Relaxed structures: F-43m InP(100) on C2/c Li3TaO4(001)

2 cells of InP(100) on 1 of Li3TaO4(001), with [001] along [1-10]; the film is strained by +1.6% and +1.3% in the plane and −1.8% along its normal. The learned potential PET-MAD placed the film on the substrate, for up to three pairs of terminations. DFT then relaxed up to 6 Å on each side of the interface, with the rest of the substrate held and the rest of the film rigid, and the same atoms of each slab alone.

The interface (16 In, 30 Li, 40 O, 16 P and 10 Ta atoms), relaxed in r2SCAN+rVV10:
112
Lattice="5.9714 0 0 -0.0198 5.9714 0 0 0 56" pbc="T T F"
O 2.512 0.967 6.925
O 5.022 3.635 6.881
Li 0.892 2.075 7.086
Li 3.65 5.215 7.132
Li 0.328 5.115 7.162
O 5.27 0.812 7.29
Ta 3.943 2.138 7.355
O 2.321 3.66 7.368
Li 2.145 0.743 9.207
O 3.717 2.321 9.236
O 0.756 5.145 9.224
Li 5.519 0.715 9.306
Ta 2.016 3.764 9.265
O 0.841 2.291 9.36
O 3.627 5.139 9.397
Li 5.196 3.753 9.45
O 5.167 0.674 11.303
Li 0.757 1.998 11.349
Li 3.7 2.259 11.302
O 2.339 3.819 11.262
O 2.316 0.697 11.418
Ta 3.711 5.429 11.359
O 5.144 3.833 11.458
Li 0.726 5.319 11.468
Li 2.236 3.648 13.332
O 3.798 5.127 13.322
Li 2.231 1.005 13.42
O 0.669 2.297 13.365
Ta 5.217 3.532 13.412
Li 5.233 0.734 13.516
O 3.792 2.3 13.469
O 0.639 5.145 13.511
O 2.183 0.684 15.421
O 5.298 3.829 15.378
Li 3.733 5.22 15.374
Li 3.472 2.25 15.469
O 2.175 3.807 15.524
Ta 0.935 5.227 15.477
O 5.327 0.669 15.567
Li 0.829 2.236 15.557
Li 5.127 3.74 17.448
O 0.63 5.307 17.438
Ta 5.021 0.749 17.528
O 3.781 2.169 17.481
Li 2.484 3.726 17.536
Li 2.223 0.756 17.631
O 0.658 2.147 17.627
O 3.774 5.292 17.584
O 5.318 0.831 19.494
O 2.164 3.676 19.536
Li 0.723 5.242 19.489
Ta 0.74 2.444 19.593
O 5.287 3.679 19.64
Li 3.725 4.971 19.585
O 2.158 0.849 19.682
Li 3.72 2.328 19.673
Ta 2.241 0.545 21.639
Li 5.232 0.662 21.564
O 0.819 2.142 21.552
O 3.641 5.284 21.592
Li 2.238 3.718 21.733
Li 5.2 3.984 21.654
O 0.8 5.287 21.704
O 3.623 2.163 21.751
O 2.325 0.835 23.609
Li 0.771 2.249 23.644
Ta 3.937 2.22 23.723
O 5.146 3.671 23.659
Li 0.495 5.233 23.707
O 5.176 0.813 23.763
O 2.33 3.679 23.833
Li 3.8 5.22 23.81
Li 2.169 0.732 25.593
O 3.624 2.296 25.656
Li 5.21 3.781 25.695
O 0.8 5.129 25.731
Li 5.532 0.791 25.829
O 0.83 2.316 25.75
Ta 2.051 3.731 25.773
O 3.619 5.085 25.959
In 3.82 5.363 28.07
P 5.523 1.053 28.589
P 2.141 3.653 28.591
In 3.813 2.287 30.08
In 0.765 5.318 30.083
P 2.307 0.809 31.542
P 5.266 3.81 31.545
In 0.803 2.311 32.986
In 3.778 5.297 32.986
P 5.285 0.819 34.434
P 2.29 3.805 34.434
In 3.788 2.311 35.877
In 0.793 5.297 35.877
P 2.3 0.819 37.325
P 5.276 3.805 37.325
In 0.803 2.311 38.768
In 3.778 5.297 38.768
P 5.285 0.819 40.216
P 2.29 3.805 40.216
In 3.788 2.311 41.659
In 0.793 5.297 41.659
P 2.3 0.819 43.107
P 5.276 3.805 43.107
In 0.803 2.311 44.55
In 3.778 5.297 44.55
P 5.29 0.825 45.99
P 2.287 3.8 45.989
In 0.795 5.299 47.448
In 3.787 2.314 47.451
P 2.494 0.629 48.983
P 5.086 4 48.981
In 0.796 2.307 49.165

The strained slab of F-43m InP(100) alone (16 In and 16 P atoms), relaxed in r2SCAN+rVV10:
32
Lattice="5.9714 0 0 -0.0198 5.9714 0 0 0 34.56" pbc="T T F"
In 3.804 5.323 6.821
P 5.503 1.037 7.052
P 2.124 3.639 7.051
In 3.812 2.337 8.589
In 0.817 5.322 8.59
P 2.328 0.84 10.057
P 5.299 3.83 10.057
In 0.826 2.333 11.498
In 3.802 5.319 11.498
P 5.309 0.841 12.946
P 2.313 3.827 12.946
In 3.812 2.333 14.389
In 0.816 5.319 14.389
P 2.323 0.841 15.837
P 5.299 3.827 15.837
In 0.826 2.333 17.28
In 3.802 5.319 17.28
P 5.309 0.841 18.728
P 2.313 3.827 18.728
In 3.812 2.333 20.171
In 0.816 5.319 20.171
P 2.323 0.841 21.619
P 5.299 3.827 21.619
In 0.826 2.333 23.062
In 3.802 5.319 23.062
P 5.313 0.846 24.503
P 2.31 3.822 24.501
In 3.811 2.335 25.963
In 0.819 5.321 25.96
P 2.518 0.65 27.495
P 5.11 4.021 27.494
In 0.82 2.328 27.677

The interface (16 In, 30 Li, 40 O, 16 P and 10 Ta atoms), relaxed in r2SCAN+rVV10:
112
Lattice="5.9714 0 0 -0.0198 5.9714 0 0 0 56" pbc="T T F"
O 0.967 1.978 6.928
O 3.631 5.465 6.853
Li 5.227 0.831 7.059
Li 2.076 3.593 7.148
Li 5.08 4.143 7.159
Ta 2.146 0.547 7.349
O 0.797 5.197 7.292
O 3.642 2.212 7.369
O 2.333 0.769 9.232
Li 0.748 2.277 9.181
O 5.16 3.726 9.228
O 5.179 0.869 9.349
Ta 3.948 2.307 9.265
Li 0.451 5.229 9.303
O 2.318 3.642 9.397
Li 3.829 5.284 9.475
Li 2.15 0.758 11.301
O 3.622 2.334 11.261
O 0.794 5.15 11.305
Li 5.468 0.767 11.353
O 0.797 2.309 11.423
Ta 2.029 3.725 11.358
Li 5.204 3.742 11.471
O 3.643 5.137 11.462
Li 3.721 2.259 13.319
O 2.324 3.819 13.323
O 5.162 0.693 13.366
Li 0.752 1.988 13.414
Ta 3.718 5.433 13.422
O 2.313 0.696 13.469
O 5.136 3.837 13.512
Li 0.727 5.316 13.502
O 0.669 2.297 15.425
Li 2.236 3.648 15.392
O 3.798 5.127 15.382
Li 2.231 1.005 15.48
O 3.792 2.3 15.528
Ta 5.217 3.532 15.472
Li 5.233 0.734 15.576
O 0.639 5.145 15.571
O 5.298 3.829 17.438
Li 3.733 5.22 17.434
O 2.183 0.684 17.481
Li 3.472 2.25 17.529
Ta 0.935 5.227 17.537
O 5.327 0.669 17.627
Li 0.829 2.236 17.617
O 2.175 3.807 17.584
O 3.781 2.169 19.541
Li 5.127 3.74 19.508
O 0.63 5.307 19.498
Ta 5.021 0.749 19.588
Li 2.484 3.726 19.596
O 3.774 5.292 19.644
Li 2.223 0.756 19.691
O 0.658 2.147 19.687
O 5.319 0.832 21.551
O 2.162 3.669 21.596
Li 0.7 5.24 21.562
O 2.165 0.85 21.739
Li 3.73 2.319 21.734
Ta 0.736 2.447 21.652
O 5.287 3.677 21.713
Li 3.736 4.965 21.654
O 0.825 2.139 23.613
Ta 2.227 0.519 23.683
Li 5.212 0.695 23.745
Li 5.218 3.988 23.747
O 3.632 5.258 23.664
O 3.668 2.138 23.845
Li 2.239 3.691 23.845
O 0.787 5.276 23.77
O 2.277 0.798 25.643
Li 0.768 2.307 25.621
O 5.09 0.816 25.845
Ta 3.759 2.223 25.808
Li 3.68 5.178 25.755
O 2.373 3.554 25.858
O 5.153 3.642 25.922
Li 0.608 5.432 25.866
In 5.403 3.786 28.124
P 3.697 2.1 28.619
P 1.089 5.478 28.602
In 5.381 0.745 30.104
In 2.342 3.781 30.102
P 0.865 2.275 31.564
P 3.854 5.246 31.567
In 2.372 0.777 33.008
In 5.348 3.763 33.008
P 3.859 2.271 34.456
P 0.863 5.256 34.456
In 5.357 0.777 35.899
In 2.362 3.763 35.899
P 0.873 2.271 37.347
P 3.849 5.256 37.347
In 2.372 0.777 38.79
In 5.348 3.763 38.79
P 3.859 2.271 40.238
P 0.863 5.256 40.238
In 5.357 0.777 41.681
In 2.362 3.763 41.681
P 0.873 2.271 43.129
P 3.849 5.256 43.129
In 2.372 0.777 44.572
In 5.348 3.763 44.572
P 3.856 2.266 46.011
P 0.868 5.262 46.013
In 5.356 0.779 47.473
In 2.364 3.765 47.47
P 0.684 2.465 49.004
P 4.044 5.066 49.005
In 2.365 0.772 49.187

The interface (16 In, 30 Li, 40 O, 16 P and 10 Ta atoms), relaxed in r2SCAN+rVV10:
112
Lattice="5.9714 0 0 -0.0198 5.9714 0 0 0 57.6" pbc="T T F"
O 2.512 0.967 6.847
O 5.022 3.635 6.803
Li 0.892 2.075 7.008
Li 0.328 5.115 7.084
Li 3.65 5.215 7.055
O 5.27 0.812 7.213
Ta 3.943 2.138 7.277
O 2.321 3.66 7.29
Li 2.145 0.743 9.129
O 0.756 5.145 9.147
Li 5.519 0.715 9.228
O 3.717 2.321 9.159
Ta 2.016 3.764 9.188
O 0.841 2.291 9.282
O 3.627 5.139 9.319
Li 5.196 3.753 9.373
O 5.167 0.674 11.225
Li 3.7 2.259 11.225
O 2.339 3.819 11.185
O 2.316 0.697 11.341
Li 0.757 1.998 11.272
Ta 3.711 5.429 11.282
O 5.144 3.833 11.38
Li 0.726 5.319 11.39
O 3.798 5.127 13.245
Li 2.231 1.005 13.342
O 0.669 2.297 13.288
Ta 5.217 3.532 13.335
Li 2.236 3.648 13.255
Li 5.233 0.734 13.438
O 3.792 2.3 13.391
O 0.639 5.145 13.434
O 2.183 0.684 15.343
O 5.298 3.829 15.301
Li 3.733 5.22 15.296
Li 3.472 2.25 15.392
O 2.175 3.807 15.447
Ta 0.935 5.227 15.4
O 5.327 0.669 15.489
Li 0.829 2.236 15.48
O 3.781 2.169 17.403
Li 5.127 3.74 17.37
O 0.63 5.307 17.36
Ta 5.021 0.749 17.45
O 0.658 2.147 17.549
Li 2.484 3.726 17.458
O 3.774 5.292 17.506
Li 2.223 0.756 17.553
O 5.318 0.831 19.416
Li 0.723 5.242 19.412
Ta 0.74 2.444 19.515
O 2.164 3.676 19.459
Li 3.725 4.971 19.507
O 2.158 0.849 19.605
Li 3.72 2.328 19.595
O 5.287 3.679 19.562
Li 5.232 0.66 21.487
O 0.818 2.142 21.475
O 3.643 5.285 21.517
Ta 2.24 0.547 21.563
Li 5.211 3.98 21.574
O 0.801 5.286 21.623
O 3.621 2.163 21.67
Li 2.241 3.719 21.656
O 2.321 0.835 23.531
Li 0.76 2.217 23.56
Ta 3.94 2.228 23.645
O 5.165 3.662 23.582
Li 0.507 5.228 23.633
O 5.168 0.804 23.68
Li 3.799 5.204 23.658
O 2.366 3.697 23.751
Li 2.192 0.712 25.568
O 3.616 2.291 25.572
O 0.79 5.107 25.645
Li 5.432 0.686 25.749
O 0.807 2.279 25.708
Ta 2.011 3.687 25.695
Li 5.189 3.784 25.677
O 3.692 5.173 25.877
P 3.367 4.796 27.532
In 1.746 0.734 28.845
In 5.329 3.096 28.825
P 3.512 1.964 30.269
P 0.52 4.918 30.258
In 5 0.439 31.702
In 2.041 3.471 31.718
P 0.539 1.954 33.17
P 3.515 4.939 33.17
In 2.038 0.46 34.612
In 5.014 3.446 34.612
P 3.525 1.954 36.06
P 0.529 4.939 36.06
In 5.024 0.46 37.503
In 2.028 3.446 37.503
P 0.539 1.954 38.951
P 3.515 4.939 38.951
In 2.038 0.46 40.394
In 5.014 3.446 40.394
P 3.525 1.954 41.842
P 0.529 4.939 41.842
In 5.024 0.46 43.285
In 2.028 3.446 43.285
P 0.539 1.954 44.733
P 3.515 4.939 44.733
In 2.056 0.443 46.17
In 4.997 3.466 46.175
P 3.527 1.951 47.645
P 0.531 4.944 47.647
In 5.379 0.816 49.018
In 1.684 3.097 49.006
P 0.52 1.993 50.832

The strained slab of F-43m InP(100) alone (16 In and 16 P atoms), relaxed in r2SCAN+rVV10:
32
Lattice="5.9714 0 0 -0.0198 5.9714 0 0 0 38.4" pbc="T T F"
P 3.372 4.785 7.321
In 2.458 0.155 9.108
In 4.72 3.853 9.105
P 3.593 1.982 10.499
P 0.572 4.99 10.499
In 5.068 0.49 11.974
In 2.046 3.45 11.95
P 0.574 1.97 13.414
P 3.549 4.955 13.414
In 2.072 0.476 14.857
In 5.048 3.462 14.857
P 3.559 1.97 16.305
P 0.564 4.955 16.305
In 5.058 0.476 17.748
In 2.062 3.462 17.748
P 0.574 1.97 19.196
P 3.549 4.955 19.196
In 2.072 0.476 20.639
In 5.048 3.462 20.639
P 3.559 1.97 22.087
P 0.564 4.955 22.087
In 5.058 0.476 23.53
In 2.062 3.462 23.53
P 0.574 1.97 24.978
P 3.549 4.955 24.978
In 2.09 0.459 26.415
In 5.031 3.482 26.419
P 3.561 1.967 27.89
P 0.566 4.96 27.892
In 5.413 0.832 29.263
In 1.718 3.113 29.251
P 0.555 2.009 31.077
